Relaxed structures: C2/c Ta2O5(100) on I4/mmm RbAgO(101)

2 cells of Ta2O5(100) on 1 of RbAgO(101), with [01-1] along [1-1-1]; the film is strained by +4.4% and +3.0% in the plane and −2.1% along its normal. The learned potential PET-MAD placed the film on the substrate, for up to three pairs of terminations. DFT then relaxed up to 6 Å on each side of the interface, with the rest of the substrate held and the rest of the film rigid, and the same atoms of each slab alone.

The interface (16 Ag, 76 O, 16 Rb and 24 Ta atoms), relaxed in r2SCAN+rVV10:
132
Lattice="7.6112 0 0 1.0843 7.5335 0 0 0 51.2" pbc="T T F"
Rb 5.348 2.73 6.542
O 5.785 4.985 7.631
Rb 1.988 1.783 8.186
Ag 5.737 6.931 8.185
Ag 7.664 4.673 8.331
O 4.638 1.367 8.828
O 1.921 4.353 9.088
Ag 6.516 1.05 9.635
Ag 1.91 6.304 9.725
Rb 4.491 3.999 9.932
O 0.786 0.716 10.404
Rb 3.399 0.487 11.442
Rb 0.936 3.291 11.514
O 3.527 3.056 12.513
Rb 8.551 7.409 13.028
Ag 5.422 2.774 13.232
Ag 3.518 4.971 13.232
O 7.316 2.511 13.957
O 3.527 6.884 13.957
Ag 7.325 4.423 14.683
Ag 5.422 6.62 14.683
Rb 2.292 1.986 14.887
O 7.316 6.338 15.402
Rb 6.383 1.397 16.446
Rb 2.292 6.118 16.446
O 1.359 1.177 17.49
Rb 6.383 5.53 18.006
Ag 3.253 0.895 18.209
Ag 1.35 3.092 18.209
O 5.147 0.632 18.935
O 1.359 5.005 18.935
Ag 5.156 2.544 19.661
Ag 3.253 4.741 19.661
Rb 0.123 0.107 19.864
O 5.147 4.46 20.38
Rb 5.39 7.027 21.439
Rb 7.732 4.233 21.515
O 7.968 6.839 22.384
Rb 4.194 3.598 22.919
Ag 2.318 6.823 22.955
Ag 6.728 1.155 23.231
O 4.101 6.467 23.881
O 6.775 3.041 23.997
Ag 3.118 0.761 24.846
Ag 0.896 2.401 24.973
Rb 1.707 5.294 25.47
Rb 5.556 4.911 25.593
O 2.972 2.764 25.787
O 5.266 2.836 27.417
O 3.063 0.721 27.483
O 7.447 4.707 27.543
Ta 3.286 2.763 27.687
O 1.801 6.689 27.698
O 3.448 4.709 27.791
O 1.295 2.633 28.054
Ta 7 2.725 28.264
Ta 3.662 6.644 28.298
O 6.621 0.864 28.401
O 5.639 6.384 28.401
Ta 7.572 6.405 28.421
O 3.632 2.494 29.796
O 6.673 3.271 30.015
O 8.063 5.928 30.134
O 3.34 7.069 30.074
O 4.014 4.775 31.341
O 7.313 0.992 31.355
O 1.529 3.221 31.365
O 5.912 7.005 31.355
Ta 3.534 3.001 31.57
Ta 7.378 3.012 31.787
Ta 4.162 6.746 31.785
Ta 7.921 6.84 31.821
O 2.743 1.065 32.473
O 5.314 2.447 32.456
O 7.066 4.828 32.512
O 2.053 6.254 32.511
O 7.832 2.199 33.617
O 2.808 3.589 33.611
O 4.568 5.966 33.617
O 7.155 7.356 33.611
Ta 1.982 1.618 34.36
Ta 5.743 1.657 34.355
Ta 2.48 5.424 34.355
Ta 6.329 5.385 34.36
O 3.986 1.39 34.747
O 5.818 3.671 34.741
O 8.334 5.157 34.747
O 2.555 7.437 34.741
O 6.517 1.425 36.09
O 1.886 2.423 36.09
O 3.254 5.191 36.09
O 6.234 6.189 36.09
O 2.594 0.178 37.438
O 4.421 2.465 37.432
O 6.942 3.944 37.438
O 1.157 6.231 37.432
Ta 2.665 2.191 37.822
Ta 6.424 2.232 37.818
Ta 3.161 5.999 37.818
Ta 7.013 5.958 37.822
O 5.598 0.257 38.568
O 0.573 1.648 38.563
O 2.335 4.024 38.568
O 4.92 5.414 38.563
O 3.103 1.399 39.685
O 5.69 2.789 39.679
O 7.45 5.166 39.685
O 2.426 6.556 39.679
Ta 1.001 0.843 40.419
Ta 4.853 0.793 40.421
Ta 1.589 4.56 40.421
Ta 5.349 4.609 40.419
O 6.855 0.607 40.816
O 1.102 2.852 40.81
O 3.591 4.374 40.816
O 5.45 6.618 40.81
O 1.716 0.609 42.173
O 4.726 1.528 42.176
O 6.064 4.376 42.173
O 1.463 5.294 42.176
Ta 1.4 1.011 43.984
O 7.067 1.116 44.029
Ta 5.083 1.153 43.985
O 1.647 2.978 44.033
Ta 5.748 4.778 43.984
Ta 1.819 4.919 43.985
O 3.804 4.883 44.029
O 5.995 6.744 44.033
O 3.258 1.087 44.652
O 5.424 2.979 44.655
O 7.606 4.853 44.652
O 2.161 6.745 44.655

The strained slab of C2/c Ta2O5(100) alone (60 O and 24 Ta atoms), relaxed in r2SCAN+rVV10:
84
Lattice="7.6112 0 0 1.0843 7.5335 0 0 0 30.24" pbc="T T F"
O 2.973 0.871 6.554
O 5.145 2.758 6.554
O 7.321 4.638 6.555
O 1.882 6.525 6.555
O 6.76 0.872 7.209
O 1.337 2.739 7.207
Ta 3.321 2.695 7.222
Ta 7 2.838 7.225
O 3.497 4.639 7.207
O 5.685 6.506 7.209
Ta 7.67 6.459 7.223
Ta 3.738 6.607 7.225
O 3.686 2.32 9.031
O 6.683 3.251 9.035
O 8.035 6.084 9.032
O 3.42 7.019 9.035
O 7.287 0.995 10.408
O 1.54 3.235 10.402
O 4.024 4.762 10.408
O 5.888 7.002 10.402
Ta 3.54 3.046 10.783
Ta 7.386 3.003 10.786
Ta 4.123 6.77 10.786
Ta 7.888 6.813 10.783
O 2.719 1.063 11.528
O 5.302 2.466 11.526
O 7.066 4.829 11.528
O 2.039 6.233 11.526
O 2.8 3.588 12.646
O 7.148 7.354 12.646
O 7.824 2.198 12.652
O 4.561 5.965 12.652
Ta 1.974 1.617 13.394
Ta 5.736 1.655 13.39
Ta 2.472 5.422 13.39
Ta 6.322 5.384 13.394
O 3.979 1.389 13.782
O 5.811 3.669 13.776
O 8.327 5.155 13.782
O 2.547 7.436 13.776
O 6.51 1.423 15.125
O 1.879 2.421 15.124
O 3.246 5.19 15.125
O 6.226 6.188 15.124
O 2.587 0.176 16.473
O 4.413 2.463 16.466
O 6.934 3.943 16.473
O 1.15 6.23 16.466
Ta 2.658 2.19 16.857
Ta 6.417 2.231 16.853
Ta 3.154 5.998 16.853
Ta 7.006 5.957 16.857
O 5.591 0.256 17.602
O 0.565 1.646 17.598
O 2.327 4.022 17.602
O 4.913 5.413 17.598
O 3.095 1.398 18.719
O 5.683 2.788 18.713
O 7.443 5.165 18.719
O 2.419 6.554 18.713
Ta 0.994 0.841 19.454
Ta 4.846 0.791 19.456
Ta 1.582 4.558 19.456
Ta 5.341 4.608 19.454
O 1.095 2.85 19.845
O 5.443 6.617 19.845
O 6.847 0.605 19.851
O 3.584 4.372 19.851
O 1.709 0.608 21.207
O 4.719 1.526 21.21
O 6.056 4.374 21.207
O 1.455 5.293 21.21
Ta 1.393 1.01 23.018
Ta 5.075 1.151 23.02
Ta 5.74 4.776 23.018
Ta 1.812 4.918 23.02
O 7.059 1.115 23.063
O 1.639 2.976 23.068
O 3.796 4.881 23.063
O 5.987 6.743 23.068
O 3.251 1.085 23.687
O 5.417 2.977 23.69
O 7.599 4.852 23.687
O 2.153 6.744 23.69
